Relaxed point defects in Dy3Ag3Bi4 (I-43d)

Each is one defect in a periodic cell, named by the atoms that it adds and removes. Nearby atoms may have rearranged, and its site needn't be the most stable one. Unless it was free, the lattice is the bulk crystal's, which may come from another functional.

One Bi vacancy (Ag18Bi23Dy18, charge +3), relaxed in r2SCAN:
59
Lattice="0 -10.1049 0 0 0 10.1049 -15.1573 -5.0524 5.0524" pbc="T T T"
Bi -0.828 -6.165 0.992
Bi -3.33 -1.642 1.582
Dy -6.375 -10.12 2.538
Ag -1.224 -10.014 2.453
Dy -3.859 -5.075 2.513
Bi -3.439 -8.473 3.364
Bi -6.749 -6.665 3.449
Ag -4.999 -2.507 3.751
Dy -10.091 -7.609 3.853
Dy -0.002 -7.55 4.015
Bi -0.942 -4.199 4.149
Bi -9.236 -10.968 4.167
Bi -11.273 -4.07 4.209
Dy -12.558 -11.151 5.027
Dy -2.553 -1.211 5.019
Ag -7.539 -8.849 5.067
Ag -12.678 -6.291 5.062
Ag -2.585 -6.337 5.054
Dy -7.532 -3.747 5.076
Bi -5.921 -11.013 5.937
Bi -4.149 -4.137 5.946
Ag -0.041 -2.486 6.211
Ag -10.113 -12.627 6.278
Dy -15.15 -7.761 6.356
Dy -5.053 -7.571 6.369
Bi -11.81 -8.436 6.722
Bi -8.438 -6.689 6.696
Bi -1.649 -8.473 6.751
Dy -1.223 -5.08 7.529
Ag -3.781 -10.187 7.593
Dy -8.841 -10.12 7.573
Dy -11.182 -5.094 7.596
Ag -6.305 -5.016 7.579
Ag -13.901 -10.181 7.652
Bi -11.732 -11.751 8.437
Bi -8.469 -3.397 8.436
Bi -1.53 -1.6 8.528
Ag -10.069 -7.609 8.845
Dy -5.016 -2.566 8.912
Bi -14.217 -5.863 8.981
Bi -5.967 -9.236 9.186
Bi -4.205 -5.932 9.243
Ag -12.541 -13.907 10.034
Dy -2.724 -8.773 10.031
Ag -7.556 -11.386 10.094
Dy -12.612 -8.841 10.087
Dy -7.617 -6.244 10.129
Ag -2.422 -3.891 10.102
Bi -9.184 -9.214 10.983
Bi -10.983 -5.965 11.004
Dy -10.081 -12.6 11.336
Ag -5.157 -7.578 11.38
Bi -13.457 -11.794 11.776
Bi -6.761 -3.412 11.8
Dy -13.85 -5.089 12.429
Ag -11.352 -10.051 12.574
Ag -8.959 -5.021 12.757
Bi -13.558 -8.432 13.458
Ag -15.073 -12.693 13.961

One Bi vacancy (Ag18Bi23Dy18, charge -3), relaxed in r2SCAN:
59
Lattice="0 -10.1049 0 0 0 10.1049 -15.1573 -5.0524 5.0524" pbc="T T T"
Bi -0.844 -6.085 0.898
Dy -0.001 -2.379 1.354
Bi -3.371 -1.602 1.664
Ag -1.129 -9.879 2.337
Dy -6.308 -10.099 2.54
Dy -3.829 -5.065 2.5
Bi -6.683 -6.714 3.394
Bi -3.437 -8.477 3.468
Dy -10.127 -7.564 3.804
Ag -5.02 -2.5 3.795
Dy -0.064 -7.614 3.904
Bi -9.239 -10.997 4.135
Bi -0.932 -4.166 4.141
Bi -11.142 -4.192 4.183
Dy -12.664 -11.332 4.932
Dy -7.56 -3.787 5.022
Dy -2.429 -1.178 4.975
Ag -7.59 -8.846 5.077
Ag -2.575 -6.282 5.067
Ag -12.78 -6.25 5.165
Bi -5.962 -11.006 5.974
Bi -4.171 -4.126 5.967
Ag -10.116 -12.676 6.264
Dy -5.065 -7.589 6.325
Ag -0.003 -2.547 6.312
Bi -11.73 -8.49 6.67
Bi -1.643 -8.42 6.713
Bi -8.483 -6.658 6.678
Dy -8.922 -10.155 7.575
Ag -13.932 -10.118 7.555
Ag -3.759 -10.132 7.561
Dy -11.454 -5.12 7.552
Dy -1.222 -5.084 7.642
Ag -6.326 -5.015 7.587
Bi -11.827 -11.836 8.385
Bi -8.529 -3.442 8.476
Bi -1.616 -1.634 8.487
Ag -10.09 -7.569 8.835
Dy -4.972 -2.529 8.896
Bi -5.952 -9.231 9.183
Bi -14.315 -5.894 9.161
Bi -4.161 -5.93 9.215
Dy -12.673 -8.842 10.022
Ag -7.561 -11.399 10.082
Dy -2.382 -8.794 10.052
Dy -7.561 -6.324 10.128
Ag -12.619 -13.928 10.151
Ag -2.424 -3.813 10.157
Bi -9.176 -9.222 10.95
Bi -10.995 -5.988 11.038
Ag -4.997 -7.634 11.342
Dy -10.118 -12.668 11.392
Bi -13.508 -11.663 11.699
Bi -6.682 -3.424 11.746
Ag -11.347 -10.033 12.557
Dy -13.906 -5.078 12.715
Ag -8.864 -5.041 12.687
Bi -13.516 -8.456 13.528
Ag -14.981 -12.792 13.965

One Bi vacancy (Ag18Bi23Dy18, charge +1), relaxed in r2SCAN:
59
Lattice="0 -10.1049 0 0 0 10.1049 -15.1573 -5.0524 5.0524" pbc="T T T"
Bi -0.824 -6.137 0.922
Dy -0.025 -2.617 1.283
Bi -3.329 -1.592 1.591
Ag -1.088 -9.944 2.316
Dy -6.357 -10.104 2.535
Dy -3.842 -5.08 2.539
Bi -3.366 -8.483 3.401
Bi -6.722 -6.698 3.411
Ag -4.975 -2.494 3.759
Dy -10.168 -7.518 3.863
Dy -0.009 -7.547 3.984
Bi -0.935 -4.209 4.141
Bi -9.259 -10.953 4.161
Bi -11.167 -4.116 4.166
Dy -12.581 -11.188 5.013
Dy -7.544 -3.744 5.034
Dy -2.462 -1.178 4.968
Ag -7.584 -8.833 5.055
Ag -2.561 -6.323 5.093
Ag -12.869 -6.112 5.154
Bi -5.947 -10.996 5.919
Bi -4.154 -4.136 5.948
Ag -10.121 -12.642 6.275
Dy -5.064 -7.573 6.329
Ag -0.046 -2.58 6.251
Bi -11.827 -8.375 6.673
Bi -8.466 -6.677 6.686
Bi -1.616 -8.463 6.777
Ag -3.783 -10.169 7.533
Ag -13.907 -10.15 7.613
Dy -8.85 -10.133 7.574
Dy -11.279 -5.082 7.605
Ag -6.321 -5.029 7.571
Dy -1.183 -5.141 7.651
Bi -11.752 -11.748 8.434
Bi -8.492 -3.416 8.445
Bi -1.625 -1.679 8.459
Ag -10.093 -7.604 8.832
Dy -4.989 -2.569 8.858
Bi -14.252 -5.889 9.101
Bi -5.947 -9.245 9.181
Bi -4.199 -5.958 9.233
Dy -2.644 -8.797 10.004
Ag -12.57 -13.893 10.087
Ag -7.557 -11.397 10.09
Dy -12.647 -8.82 10.067
Dy -7.587 -6.302 10.126
Ag -2.472 -3.878 10.14
Bi -9.188 -9.213 10.976
Bi -10.975 -5.957 11.008
Dy -10.09 -12.607 11.391
Ag -5.085 -7.615 11.382
Bi -13.488 -11.79 11.822
Bi -6.7 -3.416 11.772
Dy -13.915 -5.145 12.487
Ag -11.374 -10.021 12.566
Ag -8.893 -5.024 12.719
Bi -13.546 -8.395 13.519
Ag -14.971 -12.912 14.085

One Bi vacancy (Ag18Bi23Dy18, charge -1), relaxed in r2SCAN:
59
Lattice="0 -10.1049 0 0 0 10.1049 -15.1573 -5.0524 5.0524" pbc="T T T"
Bi -0.792 -6.133 0.896
Dy -0.021 -2.489 1.346
Bi -3.372 -1.63 1.654
Ag -1.131 -9.958 2.341
Dy -6.33 -10.113 2.548
Dy -3.875 -5.056 2.542
Bi -3.418 -8.494 3.447
Bi -6.708 -6.703 3.396
Dy -10.147 -7.543 3.816
Ag -5.015 -2.489 3.806
Dy -0.064 -7.6 3.872
Bi -9.248 -10.973 4.132
Bi -0.941 -4.188 4.138
Bi -11.18 -4.123 4.156
Dy -12.602 -11.243 4.997
Dy -7.541 -3.794 5.036
Dy -2.457 -1.188 4.999
Ag -7.584 -8.841 5.059
Ag -2.563 -6.31 5.077
Ag -12.833 -6.153 5.109
Bi -5.954 -10.996 5.985
Bi -4.162 -4.133 5.97
Ag -10.09 -12.656 6.255
Dy -5.058 -7.605 6.344
Ag -0.051 -2.572 6.296
Bi -11.804 -8.388 6.645
Bi -8.46 -6.673 6.69
Bi -1.627 -8.446 6.752
Dy -11.324 -5.093 7.549
Ag -3.753 -10.152 7.585
Ag -13.914 -10.121 7.606
Dy -8.864 -10.139 7.577
Dy -1.207 -5.121 7.647
Ag -6.309 -5.033 7.595
Bi -11.77 -11.772 8.385
Bi -8.503 -3.431 8.457
Bi -1.606 -1.649 8.516
Ag -10.101 -7.593 8.824
Dy -4.989 -2.547 8.893
Bi -14.302 -5.896 9.141
Bi -5.945 -9.243 9.197
Bi -4.165 -5.965 9.235
Ag -12.596 -13.894 10.051
Ag -7.572 -11.396 10.09
Dy -12.669 -8.778 10.061
Dy -2.469 -8.833 10.09
Dy -7.563 -6.312 10.134
Ag -2.445 -3.864 10.167
Bi -9.19 -9.207 10.965
Bi -10.984 -5.947 10.998
Dy -10.116 -12.629 11.384
Ag -5.033 -7.634 11.371
Bi -13.5 -11.736 11.732
Bi -6.707 -3.416 11.773
Dy -13.904 -5.099 12.484
Ag -11.377 -10.027 12.554
Ag -8.892 -5.031 12.706
Bi -13.54 -8.419 13.519
Ag -14.945 -12.838 13.986

One Bi vacancy (Ag18Bi23Dy18, charge +2, atomic moments summing to 0.6 μB), relaxed in r2SCAN:
59
Lattice="0 -10.1049 0 0 0 10.1049 -15.1573 -5.0524 5.0524" pbc="T T T"
Bi -0.831 -6.149 0.959
Dy -0.005 -2.663 1.29
Bi -3.334 -1.622 1.585
Ag -1.173 -9.991 2.4
Dy -6.369 -10.112 2.537
Dy -3.852 -5.074 2.526
Bi -3.407 -8.478 3.383
Bi -6.737 -6.679 3.431
Ag -4.99 -2.502 3.756
Dy -10.127 -7.561 3.858
Dy -0.009 -7.55 3.995
Bi -0.938 -4.203 4.145
Bi -9.247 -10.96 4.164
Bi -11.216 -4.09 4.187
Dy -12.568 -11.172 5.018
Dy -2.512 -1.2 4.999
Ag -7.559 -8.841 5.062
Ag -2.571 -6.33 5.07
Ag -12.752 -6.22 5.098
Dy -7.54 -3.745 5.056
Bi -5.931 -11.006 5.93
Bi -4.15 -4.137 5.947
Ag -0.039 -2.53 6.228
Ag -10.116 -12.633 6.279
Dy -5.056 -7.571 6.351
Bi -11.813 -8.413 6.701
Bi -8.451 -6.683 6.692
Bi -1.636 -8.471 6.757
Ag -13.906 -10.166 7.63
Ag -3.782 -10.177 7.568
Dy -8.844 -10.124 7.574
Dy -11.225 -5.088 7.603
Dy -1.203 -5.11 7.588
Ag -6.311 -5.022 7.574
Bi -11.744 -11.751 8.435
Bi -8.478 -3.405 8.441
Bi -1.581 -1.647 8.49
Ag -10.079 -7.604 8.842
Dy -5.003 -2.567 8.887
Bi -14.231 -5.875 9.039
Bi -5.956 -9.24 9.187
Bi -4.201 -5.946 9.239
Dy -2.68 -8.788 10.021
Ag -12.557 -13.9 10.061
Ag -7.557 -11.39 10.092
Dy -12.628 -8.834 10.077
Dy -7.602 -6.269 10.13
Ag -2.447 -3.885 10.119
Bi -9.185 -9.213 10.981
Bi -10.981 -5.959 11.009
Dy -10.086 -12.603 11.364
Ag -5.121 -7.596 11.382
Bi -13.472 -11.786 11.792
Bi -6.731 -3.414 11.785
Dy -13.888 -5.11 12.466
Ag -11.361 -10.034 12.571
Ag -8.926 -5.019 12.741
Bi -13.554 -8.418 13.487
Ag -15.035 -12.782 14.005

One Bi vacancy (Ag18Bi23Dy18, charge -2, atomic moments summing to 0.7 μB), relaxed in r2SCAN:
59
Lattice="0 -10.1049 0 0 0 10.1049 -15.1573 -5.0524 5.0524" pbc="T T T"
Bi -0.817 -6.111 0.898
Dy -0.011 -2.43 1.351
Bi -3.37 -1.617 1.662
Ag -1.129 -9.916 2.342
Dy -6.318 -10.108 2.545
Dy -3.85 -5.065 2.522
Bi -6.697 -6.709 3.394
Bi -3.43 -8.488 3.462
Dy -10.137 -7.549 3.811
Ag -5.019 -2.5 3.8
Dy -0.068 -7.606 3.885
Bi -9.246 -10.982 4.134
Bi -0.94 -4.18 4.137
Bi -11.166 -4.151 4.163
Dy -12.625 -11.276 4.965
Dy -7.551 -3.792 5.031
Dy -2.447 -1.187 4.989
Ag -7.587 -8.845 5.068
Ag -2.569 -6.298 5.077
Ag -12.806 -6.197 5.131
Bi -5.959 -11.004 5.98
Bi -4.168 -4.131 5.971
Ag -10.103 -12.667 6.258
Dy -5.064 -7.599 6.335
Ag -0.033 -2.569 6.304
Bi -11.767 -8.438 6.655
Bi -1.631 -8.433 6.737
Bi -8.473 -6.666 6.684
Dy -11.395 -5.106 7.548
Ag -13.925 -10.118 7.581
Dy -8.894 -10.145 7.577
Ag -3.756 -10.142 7.571
Ag -6.319 -5.025 7.594
Dy -1.212 -5.112 7.653
Bi -11.795 -11.798 8.383
Bi -8.518 -3.436 8.466
Bi -1.612 -1.644 8.501
Ag -10.097 -7.581 8.829
Dy -4.979 -2.54 8.897
Bi -5.948 -9.237 9.189
Bi -14.311 -5.894 9.159
Bi -4.162 -5.949 9.226
Dy -12.675 -8.808 10.04
Ag -12.606 -13.904 10.095
Ag -7.566 -11.398 10.084
Dy -2.421 -8.815 10.071
Dy -7.562 -6.319 10.133
Ag -2.433 -3.84 10.165
Bi -9.179 -9.211 10.956
Bi -10.988 -5.964 11.015
Dy -10.118 -12.645 11.388
Ag -5.014 -7.637 11.357
Bi -13.503 -11.696 11.718
Bi -6.696 -3.42 11.759
Ag -11.359 -10.022 12.551
Dy -13.905 -5.093 12.573
Ag -8.879 -5.033 12.699
Bi -13.528 -8.434 13.523
Ag -14.949 -12.824 13.983

One interstitial Bi atom (Ag18Bi25Dy18, charge +1), relaxed in r2SCAN:
61
Lattice="0 -10.1049 0 0 0 10.1049 -15.1573 -5.0524 5.0524" pbc="T T T"
Bi -0.831 -5.94 0.909
Bi -3.495 -1.574 1.623
Ag -1.314 -10.21 2.525
Dy -6.382 -10.141 2.561
Dy -3.945 -5.117 2.591
Bi -3.444 -8.517 3.428
Bi -6.703 -6.761 3.417
Dy -10.101 -7.861 3.564
Dy -0.089 -7.665 3.595
Ag -4.953 -2.478 3.819
Bi -1.108 -4.103 4.092
Bi -9.277 -10.986 4.163
Ag -12.69 -6.307 5.049
Ag -2.521 -6.348 5.046
Ag -7.589 -8.888 5.069
Bi -10.186 -5.064 5.07
Dy -7.391 -3.603 5.124
Dy -2.55 -1.179 5.134
Dy -12.665 -11.042 5.333
Bi -14.37 -14.316 5.94
Bi -5.939 -10.975 5.983
Bi -4.199 -4.192 5.966
Ag -10.197 -12.622 6.289
Dy -15.149 -7.601 6.342
Dy -5.003 -7.631 6.297
Ag -0.168 -2.731 6.361
Bi -1.722 -8.478 6.748
Bi -8.318 -6.838 6.831
Bi -11.846 -8.366 6.86
Dy -8.951 -10.156 7.585
Ag -6.308 -5.07 7.611
Ag -3.836 -10.098 7.7
Dy -1.557 -5.073 7.721
Ag -13.934 -10.07 7.88
Dy -11.669 -5.052 7.891
Bi -8.44 -3.376 8.401
Bi -11.771 -11.825 8.482
Bi -1.78 -1.74 8.561
Ag -10.043 -7.501 8.889
Dy -5.035 -2.56 8.88
Bi -6.032 -9.173 9.207
Bi -4.221 -5.944 9.322
Bi -14.401 -5.914 9.366
Ag -7.478 -11.38 10.071
Dy -2.451 -8.798 10.124
Dy -12.585 -8.555 10.156
Dy -7.544 -6.247 10.202
Ag -2.579 -3.829 10.328
Ag -12.854 -13.77 10.361
Bi -9.309 -9.332 10.93
Bi -10.983 -5.867 11.037
Dy -9.946 -12.682 11.125
Bi -14.117 -11.204 11.228
Ag -5.065 -7.676 11.387
Bi -6.732 -3.4 11.842
Ag -11.55 -10.31 12.491
Dy -14.287 -5.282 12.692
Ag -8.848 -5.09 12.692
Bi -12.186 -13.158 13.254
Bi -13.517 -8.457 13.529
Ag -15.063 -12.528 13.814

One interstitial Bi atom (Ag18Bi25Dy18, charge +3), relaxed in r2SCAN:
61
Lattice="0 -10.1049 0 0 0 10.1049 -15.1573 -5.0524 5.0524" pbc="T T T"
Bi -0.826 -5.93 0.92
Dy -0.006 -2.519 1.252
Bi -3.481 -1.565 1.564
Ag -1.355 -10.159 2.513
Dy -6.367 -10.108 2.537
Dy -3.933 -5.092 2.562
Bi -3.479 -8.481 3.407
Bi -6.73 -6.745 3.408
Dy -10.103 -7.861 3.559
Dy -0.111 -7.637 3.693
Ag -4.945 -2.459 3.779
Bi -1.103 -4.14 4.096
Bi -9.31 -11.033 4.157
Ag -7.622 -8.903 5.034
Ag -2.549 -6.339 5.037
Ag -12.678 -6.244 5.019
Dy -7.368 -3.533 5.136
Dy -2.556 -1.192 5.127
Bi -10.042 -5.186 5.154
Dy -12.693 -10.928 5.279
Bi -4.2 -4.181 5.949
Bi -14.334 -14.282 6.003
Bi -5.906 -10.948 5.96
Ag -10.279 -12.675 6.26
Dy -5.017 -7.606 6.277
Ag -0.155 -2.735 6.316
Bi -1.727 -8.445 6.745
Bi -11.855 -8.349 6.852
Bi -8.235 -6.944 6.951
Dy -9.004 -10.195 7.58
Ag -6.321 -5.022 7.611
Ag -3.841 -10.086 7.695
Dy -1.503 -5.072 7.68
Ag -13.948 -10.043 7.859
Dy -11.616 -5.087 7.903
Bi -8.479 -3.351 8.395
Bi -11.81 -11.809 8.494
Bi -1.76 -1.727 8.504
Ag -10.087 -7.523 8.926
Dy -5.03 -2.557 8.868
Bi -6.062 -9.156 9.189
Bi -14.425 -5.946 9.274
Bi -4.213 -5.928 9.283
Ag -7.503 -11.37 10.066
Dy -2.51 -8.77 10.123
Dy -12.595 -8.63 10.159
Dy -7.553 -6.165 10.225
Ag -12.797 -13.862 10.296
Ag -2.556 -3.824 10.263
Bi -9.3 -9.335 10.95
Dy -10.003 -12.651 11.118
Bi -10.993 -5.873 11.078
Bi -13.88 -11.484 11.445
Ag -5.097 -7.631 11.359
Bi -6.751 -3.371 11.834
Ag -11.509 -10.313 12.521
Dy -14.303 -5.255 12.553
Ag -8.876 -5.012 12.711
Bi -13.508 -8.41 13.495
Bi -12.191 -13.345 13.565
Ag -15.071 -12.583 13.869

One interstitial Bi atom (Ag18Bi25Dy18, charge +2, atomic moments summing to 0.8 μB), relaxed in r2SCAN:
61
Lattice="0 -10.1049 0 0 0 10.1049 -15.1573 -5.0524 5.0524" pbc="T T T"
Bi -0.838 -5.933 0.916
Bi -3.493 -1.568 1.588
Ag -1.342 -10.174 2.511
Dy -6.372 -10.115 2.542
Dy -3.931 -5.09 2.573
Bi -3.466 -8.494 3.416
Bi -6.726 -6.74 3.41
Dy -10.1 -7.863 3.554
Dy -0.095 -7.651 3.658
Ag -4.952 -2.462 3.797
Bi -1.091 -4.135 4.11
Bi -9.289 -11.01 4.157
Ag -7.605 -8.893 5.04
Ag -12.681 -6.257 5.011
Ag -2.536 -6.344 5.039
Dy -7.378 -3.562 5.124
Dy -2.554 -1.189 5.125
Bi -10.068 -5.177 5.165
Dy -12.692 -10.974 5.282
Bi -14.355 -14.292 5.966
Bi -5.926 -10.958 5.969
Bi -4.196 -4.185 5.955
Ag -10.263 -12.66 6.251
Dy -15.155 -7.58 6.326
Dy -5.007 -7.614 6.282
Ag -0.157 -2.726 6.34
Bi -1.728 -8.457 6.748
Bi -11.864 -8.355 6.849
Bi -8.237 -6.93 6.936
Dy -8.998 -10.191 7.576
Ag -6.314 -5.03 7.615
Ag -3.842 -10.09 7.694
Dy -1.513 -5.075 7.695
Ag -13.945 -10.062 7.858
Dy -11.661 -5.077 7.897
Bi -8.468 -3.356 8.391
Bi -11.802 -11.826 8.475
Bi -1.766 -1.727 8.526
Ag -10.087 -7.512 8.907
Dy -5.033 -2.553 8.872
Bi -6.045 -9.157 9.202
Bi -14.426 -5.938 9.314
Bi -4.214 -5.928 9.299
Ag -7.491 -11.371 10.064
Dy -2.487 -8.779 10.122
Dy -12.603 -8.614 10.155
Dy -7.556 -6.185 10.226
Ag -12.817 -13.833 10.331
Ag -2.562 -3.819 10.284
Bi -9.302 -9.327 10.932
Dy -9.993 -12.651 11.108
Bi -11.001 -5.88 11.063
Bi -13.949 -11.398 11.388
Ag -5.084 -7.636 11.374
Bi -6.752 -3.379 11.839
Ag -11.519 -10.308 12.509
Dy -14.3 -5.25 12.614
Ag -8.885 -5.033 12.71
Bi -12.133 -13.288 13.448
Bi -13.511 -8.426 13.508
Ag -15.062 -12.564 13.85

One interstitial Dy atom (Ag18Bi24Dy19, charge +3), relaxed in r2SCAN:
61
Lattice="0 -10.1049 0 0 0 10.1049 -15.1573 -5.0524 5.0524" pbc="T T T"
Bi -0.822 -5.938 0.851
Bi -3.302 -1.718 1.65
Dy -3.553 -5.107 2.263
Ag -1.247 -9.999 2.397
Dy -6.149 -10.266 2.578
Bi -7.146 -7.188 2.995
Bi -3.396 -8.346 3.35
Dy -0.016 -7.577 3.875
Ag -4.794 -2.643 3.889
Dy -10.189 -7.632 4.019
Bi -11.045 -4.163 4.231
Bi -1.05 -4.131 4.233
Bi -9.285 -10.907 4.267
Bi -5.287 -5.343 4.845
Dy -2.386 -0.835 4.904
Dy -12.649 -11.308 5.097
Ag -12.642 -6.319 5.132
Dy -7.805 -3.482 5.052
Ag -7.478 -8.918 5.216
Ag -2.555 -6.258 5.258
Bi -14.196 -14.247 6
Bi -5.819 -11.185 5.999
Ag -0.046 -2.507 6.281
Ag -10.233 -12.56 6.389
Dy -15.117 -7.593 6.367
Dy -5.027 -7.862 6.623
Dy -3.518 -3.551 6.617
Bi -8.422 -6.659 6.749
Bi -11.803 -8.47 6.788
Bi -1.681 -8.466 6.766
Ag -6.267 -4.823 7.517
Dy -11.401 -5.029 7.64
Ag -3.787 -10.354 7.726
Ag -13.968 -10.102 7.69
Dy -8.945 -10.045 7.652
Dy -0.831 -5.225 7.667
Bi -8.532 -3.354 8.483
Bi -1.515 -1.608 8.487
Bi -11.803 -11.7 8.555
Ag -10.091 -7.505 8.876
Bi -4.18 -5.88 9.108
Bi -14.306 -5.904 9.203
Bi -5.997 -9.306 9.304
Dy -5.288 -2.468 9.318
Ag -2.46 -3.795 9.893
Dy -7.611 -6.115 9.986
Ag -12.623 -13.903 10.107
Dy -12.631 -8.772 10.125
Dy -2.549 -8.818 10.072
Ag -7.793 -11.338 10.262
Bi -10.983 -5.897 11.048
Bi -9.234 -9.097 11.058
Ag -5.051 -7.56 11.298
Dy -10.193 -12.649 11.485
Bi -13.431 -11.777 11.785
Bi -6.766 -3.36 11.917
Ag -11.364 -10.042 12.649
Dy -13.8 -5.109 12.616
Ag -8.882 -5.021 12.749
Bi -13.498 -8.415 13.528
Ag -15.059 -12.789 13.925

One interstitial Dy atom (Ag18Bi24Dy19, charge +2, atomic moments summing to 0.8 μB), relaxed in r2SCAN:
61
Lattice="0 -10.1049 0 0 0 10.1049 -15.1573 -5.0524 5.0524" pbc="T T T"
Bi -0.821 -5.94 0.851
Bi -3.286 -1.689 1.647
Dy -3.549 -5.077 2.285
Ag -1.23 -9.98 2.404
Dy -6.124 -10.269 2.576
Bi -7.141 -7.18 2.993
Bi -3.384 -8.35 3.352
Dy -0.019 -7.557 3.873
Ag -4.798 -2.64 3.887
Dy -10.192 -7.63 4.019
Bi -11.049 -4.175 4.223
Bi -1.015 -4.134 4.196
Bi -9.288 -10.909 4.261
Bi -5.32 -5.346 4.847
Dy -2.39 -0.89 4.906
Dy -12.654 -11.309 5.09
Ag -12.651 -6.325 5.136
Dy -7.808 -3.483 5.063
Ag -7.474 -8.912 5.207
Ag -2.556 -6.241 5.238
Bi -14.187 -14.238 5.996
Bi -5.853 -11.162 5.993
Ag -0.048 -2.53 6.279
Ag -10.24 -12.568 6.383
Dy -15.141 -7.591 6.389
Dy -4.996 -7.85 6.624
Dy -3.55 -3.529 6.627
Bi -8.422 -6.678 6.75
Bi -11.795 -8.469 6.792
Bi -1.691 -8.457 6.762
Ag -6.284 -4.825 7.528
Dy -8.922 -10.063 7.648
Dy -11.399 -5.038 7.638
Ag -3.793 -10.359 7.718
Ag -13.95 -10.11 7.678
Dy -0.855 -5.209 7.665
Bi -8.542 -3.349 8.497
Bi -1.514 -1.61 8.487
Bi -11.79 -11.705 8.555
Ag -10.09 -7.514 8.879
Bi -4.194 -5.881 9.125
Bi -14.298 -5.91 9.211
Bi -5.984 -9.299 9.307
Dy -5.273 -2.477 9.309
Ag -2.461 -3.793 9.911
Dy -7.611 -6.11 9.988
Ag -12.623 -13.903 10.104
Dy -12.637 -8.784 10.12
Dy -2.547 -8.836 10.079
Ag -7.783 -11.331 10.261
Bi -9.232 -9.094 11.066
Bi -10.99 -5.901 11.051
Ag -5.037 -7.551 11.304
Dy -10.182 -12.649 11.479
Bi -13.427 -11.788 11.796
Bi -6.768 -3.359 11.914
Ag -11.364 -10.045 12.646
Dy -13.825 -5.107 12.616
Ag -8.881 -5.022 12.744
Bi -13.499 -8.415 13.52
Ag -15.071 -12.79 13.923

Bi in place of one Ag atom (Ag17Bi25Dy18, charge +4), relaxed in r2SCAN:
60
Lattice="0 -10.1049 0 0 0 10.1049 -15.1573 -5.0524 5.0524" pbc="T T T"
Bi -0.923 -6.034 0.921
Bi -3.392 -1.624 1.675
Dy -6.366 -10.091 2.539
Ag -1.247 -10.069 2.515
Dy -3.82 -5.061 2.532
Bi -3.438 -8.454 3.373
Bi -6.664 -6.683 3.429
Dy -10.132 -7.61 3.667
Ag -5.032 -2.493 3.805
Bi -11.039 -4.159 4.131
Bi -0.921 -4.171 4.127
Bi -9.253 -10.911 4.172
Dy -7.687 -3.591 4.866
Dy -12.628 -11.373 4.965
Ag -2.447 -6.372 5.02
Ag -12.627 -6.322 4.998
Dy -2.484 -1.098 5.033
Ag -7.552 -8.802 5.098
Bi -3.824 -4.068 5.828
Bi -14.269 -14.283 5.919
Bi -5.957 -11.015 5.985
Dy -4.934 -7.74 6.221
Ag -10.178 -12.617 6.261
Dy -15.12 -7.515 6.341
Ag -0.036 -2.549 6.288
Bi -11.721 -8.447 6.636
Bi -8.735 -6.702 6.62
Bi -1.638 -8.47 6.708
Ag -13.881 -10.135 7.54
Bi -6.291 -4.981 7.494
Dy -8.867 -10.103 7.569
Ag -3.771 -10.142 7.611
Dy -11.556 -5.057 7.58
Dy -1.177 -5.065 7.614
Bi -11.723 -11.757 8.502
Bi -8.745 -3.342 8.503
Bi -1.603 -1.653 8.489
Dy -15.102 -12.7 8.876
Ag -10.142 -7.573 8.855
Dy -4.933 -2.401 9.026
Bi -5.979 -9.209 9.18
Bi -14.292 -5.926 9.246
Bi -3.955 -5.957 9.305
Ag -7.574 -11.39 10.076
Dy -2.481 -8.951 10.101
Dy -12.633 -8.825 10.118
Ag -12.592 -13.908 10.152
Ag -2.422 -3.77 10.183
Dy -7.648 -6.421 10.255
Bi -9.23 -9.252 10.951
Bi -10.998 -5.963 11.012
Ag -5.058 -7.602 11.33
Dy -10.105 -12.609 11.483
Bi -13.518 -11.739 11.725
Bi -6.688 -3.405 11.736
Ag -11.394 -10.077 12.592
Dy -13.929 -5.066 12.617
Ag -8.851 -5.065 12.652
Bi -13.552 -8.469 13.5
Ag -15.125 -12.645 13.889

Dy in place of one Bi atom (Ag18Bi23Dy19, charge +2), relaxed in r2SCAN:
60
Lattice="0 -10.1049 0 0 0 10.1049 -15.1573 -5.0524 5.0524" pbc="T T T"
Bi -0.822 -6.102 0.903
Dy -0.023 -2.427 1.34
Bi -3.366 -1.599 1.677
Ag -1.185 -9.893 2.388
Dy -6.34 -10.125 2.527
Dy -3.916 -5.06 2.554
Bi -6.734 -6.703 3.401
Bi -3.474 -8.497 3.49
Dy -10.08 -7.605 3.753
Ag -5.045 -2.493 3.784
Bi -9.256 -11.014 4.114
Dy -0.195 -7.56 4.093
Bi -0.963 -4.212 4.142
Bi -11.167 -4.141 4.112
Dy -12.533 -10.968 4.872
Ag -7.576 -8.879 5.028
Dy -7.544 -3.795 5.042
Dy -2.536 -1.205 5.027
Ag -2.657 -6.29 5.113
Ag -12.716 -6.249 5.138
Bi -5.952 -11.008 5.974
Bi -4.208 -4.113 5.964
Dy -13.841 -13.851 6.238
Ag -10.176 -12.693 6.229
Ag -0.083 -2.558 6.261
Dy -5.102 -7.618 6.368
Bi -11.765 -8.446 6.681
Bi -8.414 -6.728 6.67
Bi -1.677 -8.435 6.797
Dy -8.804 -10.209 7.531
Ag -3.779 -10.171 7.609
Ag -13.947 -10.136 7.584
Ag -6.318 -5.044 7.604
Dy -1.302 -5.025 7.595
Dy -11.077 -5.26 7.657
Bi -11.852 -11.83 8.324
Bi -8.496 -3.423 8.42
Bi -1.609 -1.658 8.507
Ag -10.015 -7.722 8.834
Dy -4.998 -2.575 8.886
Bi -14.322 -5.897 9.145
Bi -5.944 -9.249 9.208
Bi -4.171 -5.948 9.245
Ag -12.608 -13.935 10.023
Dy -12.678 -8.787 10.027
Ag -7.546 -11.423 10.073
Dy -2.542 -8.815 10.088
Dy -7.546 -6.318 10.125
Ag -2.476 -3.835 10.193
Bi -9.137 -9.255 10.97
Bi -10.971 -5.991 10.956
Dy -10.09 -12.665 11.321
Ag -5.045 -7.62 11.384
Bi -13.474 -11.754 11.692
Bi -6.722 -3.429 11.766
Ag -11.352 -10.042 12.449
Dy -13.909 -5.128 12.513
Ag -8.894 -5.052 12.667
Bi -13.508 -8.367 13.444
Ag -14.984 -12.681 13.899
